Relaxed structures: R-3m RbSmS2(10-11) on Pnma Sb2Se3(101)

4 cells of RbSmS2(10-11) on 2 of Sb2Se3(101), with [01-1-1] along [010]; the film is strained by +4.7% and −0.3% in the plane and −0.1% along its normal. The learned potential PET-MAD placed the film on the substrate, for up to three pairs of terminations. DFT then relaxed up to 6 Å on each side of the interface, with the rest of the substrate held and the rest of the film rigid, and the same atoms of each slab alone.

The interface (24 Rb, 48 S, 48 Sb, 72 Se and 24 Sm atoms), relaxed in r2SCAN+rVV10:
216
Lattice="-7.983 0 0 -3.9915 -16.7098 0 0 0 60.48" pbc="T T F"
Se -4.987 -1.795 6.78
Se -0.995 -1.795 6.78
Se -6.984 -4.919 8.038
Se -2.993 -4.919 8.038
Sb -6.981 -2.295 8.438
Sb -2.99 -2.295 8.438
Se -6.995 -8.426 8.477
Se -3.003 -8.426 8.477
Sb -8.991 -10.117 8.937
Sb -5 -10.117 8.937
Se -10.979 -12.593 9.901
Se -6.988 -12.593 9.901
Sb -8.98 -5.675 9.865
Sb -4.989 -5.675 9.865
Sb -8.988 -14.713 10.516
Sb -4.996 -14.713 10.516
Se -4.987 -3.3 10.875
Se -0.995 -3.3 10.875
Se -10.979 -16.526 11.24
Se -6.988 -16.526 11.24
Se -8.987 -9.746 11.534
Se -4.996 -9.746 11.534
Se -6.982 -6.314 12.049
Se -2.99 -6.314 12.049
Sb -6.996 -11.61 12.28
Sb -3.004 -11.61 12.28
Se -8.981 -13.74 12.911
Se -4.989 -13.74 12.911
Sb -6.985 -3.865 12.926
Sb -2.994 -3.865 12.926
Sb -10.977 -16.084 13.891
Sb -6.985 -16.084 13.891
Se -4.989 -1.162 14.054
Se -0.998 -1.162 14.054
Sb -8.981 -7.212 14.392
Sb -4.989 -7.212 14.392
Se -8.981 -4.567 14.769
Se -4.989 -4.567 14.769
Se -8.981 -10.399 14.963
Se -4.989 -10.399 14.963
Se -6.985 -7.321 16.184
Se -2.994 -7.321 16.184
Se -10.977 -13.154 16.378
Se -6.985 -13.154 16.378
Sb -6.985 -10.508 16.755
Sb -2.994 -10.508 16.755
Se -10.977 -16.558 17.093
Se -6.985 -16.558 17.093
Sb -4.989 -1.637 17.256
Sb -0.998 -1.637 17.256
Sb -8.981 -13.855 18.22
Sb -4.989 -13.855 18.22
Se -6.985 -3.981 18.236
Se -2.994 -3.981 18.236
Sb -8.981 -6.113 18.852
Sb -4.989 -6.113 18.852
Se -8.981 -11.417 19.128
Se -4.989 -11.417 19.128
Se -6.985 -7.933 19.609
Se -2.994 -7.933 19.609
Se -4.989 -1.18 19.889
Se -0.998 -1.18 19.889
Se -10.977 -14.406 20.37
Se -6.985 -14.406 20.37
Sb -6.985 -3 20.646
Sb -2.994 -3 20.646
Sb -6.985 -11.968 21.278
Sb -2.994 -11.968 21.278
Se -8.981 -5.132 21.262
Se -4.989 -5.132 21.262
Sb -6.985 -7.476 22.242
Sb -2.994 -7.476 22.242
Se -8.981 -9.264 22.405
Se -4.989 -9.264 22.405
Sb -8.981 -15.315 22.743
Sb -4.989 -15.315 22.743
Se -8.981 -12.669 23.12
Se -4.989 -12.669 23.12
Se -4.989 -1.792 23.314
Se -0.998 -1.792 23.314
Se -10.977 -15.424 24.535
Se -6.985 -15.424 24.535
Se -6.985 -4.546 24.729
Se -2.994 -4.546 24.729
Sb -6.985 -1.9 25.106
Sb -2.994 -1.9 25.106
Se -6.985 -7.951 25.444
Se -2.994 -7.951 25.444
Sb -8.981 -9.739 25.607
Sb -4.989 -9.739 25.607
Se -6.96 -12.04 26.568
Sb -8.981 -5.248 26.572
Sb -4.989 -5.248 26.572
Se -3.002 -12.167 26.698
Sb -8.978 -14.303 27.364
Sb -4.845 -14.313 27.36
Se -4.995 -2.801 27.434
Se -0.946 -2.806 27.598
Se -10.908 -16.052 28.112
Se -7.018 -16.131 28.229
Se -4.938 -9.265 28.23
Se -8.993 -9.24 28.277
Se -6.981 -5.885 28.61
Se -3.024 -5.824 28.595
Sb -6.979 -11.104 28.971
Sb -2.926 -11.005 29.018
Sb -2.881 -3.373 29.326
Se -5.017 -13.253 29.726
Se -8.943 -13.143 29.701
Sb -6.866 -3.74 30.06
Sb -6.892 -15.505 30.746
Sb -4.965 -7.296 30.67
Sb -10.84 -15.43 31.091
Se -0.908 -0.437 31.14
Se -1.115 -4.365 31.249
Sb -8.827 -7.183 31.423
Se -4.959 -0.581 31.406
Se -6.619 -9.084 31.762
Se -5.198 -4.867 31.883
Se -3.102 -8.434 32.057
Rb -4.272 -11.729 32.634
Rb -2.674 -2.351 33.072
S -10.665 -14.764 33.62
S -9.322 -10.859 33.633
S -8.545 -6.627 33.78
S -7.56 -2.35 33.874
Sm -7.459 -9.114 34.642
Sm -6.528 -4.714 34.631
Sm -5.718 -0.58 34.619
Sm -8.545 -13.145 34.738
S -7.471 -15.705 35.426
S -6.308 -11.581 35.503
S -5.458 -7.282 35.502
S -4.441 -3.063 35.541
Rb -3.465 -9.937 36.067
Rb -2.612 -5.883 36.142
Rb -4.586 -14.322 36.238
Rb -1.521 -1.699 36.381
S -9.607 -12.887 37.166
S -8.584 -8.748 37.153
S -7.628 -4.538 37.169
S -6.629 -0.31 37.189
Sm -6.486 -7.022 38.039
Sm -8.463 -15.401 38.063
Sm -7.438 -11.188 38.093
Sm -5.502 -2.856 38.085
S -6.411 -13.643 38.993
S -5.413 -9.465 38.993
S -4.415 -5.288 38.993
S -3.417 -1.11 38.993
Rb -4.465 -16.542 39.828
Rb -3.467 -12.364 39.828
Rb -2.469 -8.187 39.828
Rb -1.471 -4.009 39.828
S -9.502 -15.26 40.66
S -8.504 -11.082 40.66
S -7.506 -6.905 40.66
S -6.509 -2.727 40.66
Sm -7.437 -13.479 41.594
Sm -6.439 -9.302 41.594
Sm -5.441 -5.124 41.594
Sm -4.443 -0.947 41.594
S -6.373 -15.881 42.528
S -5.375 -11.704 42.528
S -4.377 -7.526 42.528
S -3.379 -3.349 42.528
Rb -11.412 -14.603 43.364
Rb -10.414 -10.425 43.364
Rb -9.416 -6.248 43.364
Rb -8.418 -2.07 43.364
S -8.466 -13.321 44.195
S -7.468 -9.143 44.195
S -6.471 -4.966 44.195
S -5.473 -0.788 44.195
Sm -7.399 -15.718 45.13
Sm -6.401 -11.54 45.13
Sm -5.403 -7.363 45.13
Sm -4.405 -3.185 45.13
S -5.337 -13.943 46.064
S -4.339 -9.765 46.064
S -3.341 -5.588 46.064
S -2.344 -1.41 46.064
Rb -10.376 -12.664 46.899
Rb -9.378 -8.486 46.899
Rb -8.38 -4.309 46.899
Rb -7.383 -0.132 46.899
S -8.428 -15.559 47.731
S -7.431 -11.382 47.731
S -6.433 -7.205 47.731
S -5.435 -3.027 47.731
Sm -6.418 -13.805 48.604
Sm -5.397 -9.625 48.588
Sm -4.422 -5.45 48.604
Sm -3.401 -1.27 48.588
S -5.272 -16.285 49.438
S -4.279 -12.127 49.416
S -3.276 -7.931 49.438
S -2.283 -3.773 49.416
Rb -9.295 -10.7 50.424
Rb -7.299 -2.346 50.424
Rb -10.312 -15.027 50.493
Rb -8.316 -6.672 50.493
S -6.375 -9.358 51.117
S -4.38 -1.003 51.117
S -7.46 -13.531 51.166
S -5.464 -5.176 51.166
Sm -5.245 -11.865 51.825
Sm -3.249 -3.51 51.825
Sm -6.161 -16.102 51.894
Sm -4.165 -7.748 51.894
S -4.478 -14.224 52.911
S -3.44 -10.155 52.889
S -2.483 -5.869 52.911
S -1.444 -1.8 52.889
Rb -9.784 -12.749 53.887
Rb -7.788 -4.394 53.887

The strained slab of R-3m RbSmS2(10-11) alone (24 Rb, 48 S and 24 Sm atoms), relaxed in r2SCAN+rVV10:
96
Lattice="-7.983 0 0 -3.9915 -16.7098 0 0 0 34.56" pbc="T T F"
Rb -4.253 -12.204 6.647
Rb -2.255 -3.85 6.644
S -10.574 -14.808 7.623
S -9.535 -10.741 7.593
S -8.577 -6.453 7.622
S -7.538 -2.386 7.592
Sm -7.783 -8.877 8.621
Sm -5.787 -0.522 8.621
Sm -8.707 -13.112 8.685
Sm -6.711 -4.757 8.685
S -7.529 -15.637 9.421
S -6.446 -11.447 9.362
S -5.533 -7.282 9.422
S -4.45 -3.092 9.362
Rb -3.621 -9.958 10.094
Rb -1.625 -1.602 10.092
Rb -4.638 -14.267 10.164
Rb -2.642 -5.913 10.163
S -8.696 -8.677 11.13
S -6.7 -0.323 11.13
S -9.688 -12.834 11.153
S -7.692 -4.479 11.152
Sm -8.523 -15.35 12.002
Sm -7.504 -11.169 11.993
Sm -6.527 -6.995 12.002
Sm -5.508 -2.814 11.993
S -6.475 -13.605 12.918
S -5.477 -9.428 12.918
S -4.479 -5.251 12.918
S -3.481 -1.073 12.918
Rb -4.529 -16.504 13.753
Rb -3.531 -12.327 13.753
Rb -2.533 -8.149 13.753
Rb -1.535 -3.972 13.753
S -9.566 -15.223 14.585
S -8.568 -11.045 14.585
S -7.57 -6.867 14.585
S -6.572 -2.69 14.585
Sm -7.501 -13.442 15.519
Sm -6.503 -9.264 15.519
Sm -5.505 -5.087 15.519
Sm -4.507 -0.909 15.519
S -6.436 -15.844 16.453
S -5.439 -11.667 16.453
S -4.441 -7.489 16.453
S -3.443 -3.312 16.453
Rb -3.493 -14.566 17.289
Rb -2.495 -10.388 17.289
Rb -1.497 -6.211 17.289
Rb -0.499 -2.033 17.289
S -8.53 -13.284 18.12
S -7.532 -9.106 18.12
S -6.534 -4.929 18.12
S -5.536 -0.751 18.12
Sm -7.463 -15.681 19.055
Sm -6.465 -11.503 19.055
Sm -5.467 -7.326 19.055
Sm -4.469 -3.148 19.055
S -5.401 -13.905 19.989
S -4.403 -9.728 19.989
S -3.405 -5.55 19.989
S -2.407 -1.373 19.989
Rb -10.44 -12.627 20.824
Rb -9.442 -8.449 20.824
Rb -8.444 -4.272 20.824
Rb -7.446 -0.094 20.824
S -8.492 -15.522 21.656
S -7.494 -11.345 21.656
S -6.496 -7.167 21.656
S -5.498 -2.99 21.656
Sm -6.481 -13.767 22.529
Sm -5.461 -9.588 22.513
Sm -4.486 -5.412 22.529
Sm -3.465 -1.233 22.513
S -4.342 -12.09 23.341
S -2.346 -3.735 23.341
S -5.335 -16.248 23.363
S -3.339 -7.893 23.363
Rb -9.358 -10.663 24.349
Rb -7.362 -2.308 24.349
Rb -10.375 -14.99 24.418
Rb -8.38 -6.635 24.418
S -6.439 -9.321 25.042
S -4.443 -0.966 25.042
S -7.524 -13.494 25.091
S -5.528 -5.139 25.091
Sm -6.225 -16.065 25.819
Sm -5.308 -11.828 25.75
Sm -4.229 -7.71 25.819
Sm -3.313 -3.473 25.75
S -4.542 -14.187 26.836
S -3.503 -10.117 26.814
S -2.546 -5.832 26.836
S -1.508 -1.762 26.814
Rb -9.847 -12.712 27.812
Rb -7.851 -4.357 27.812
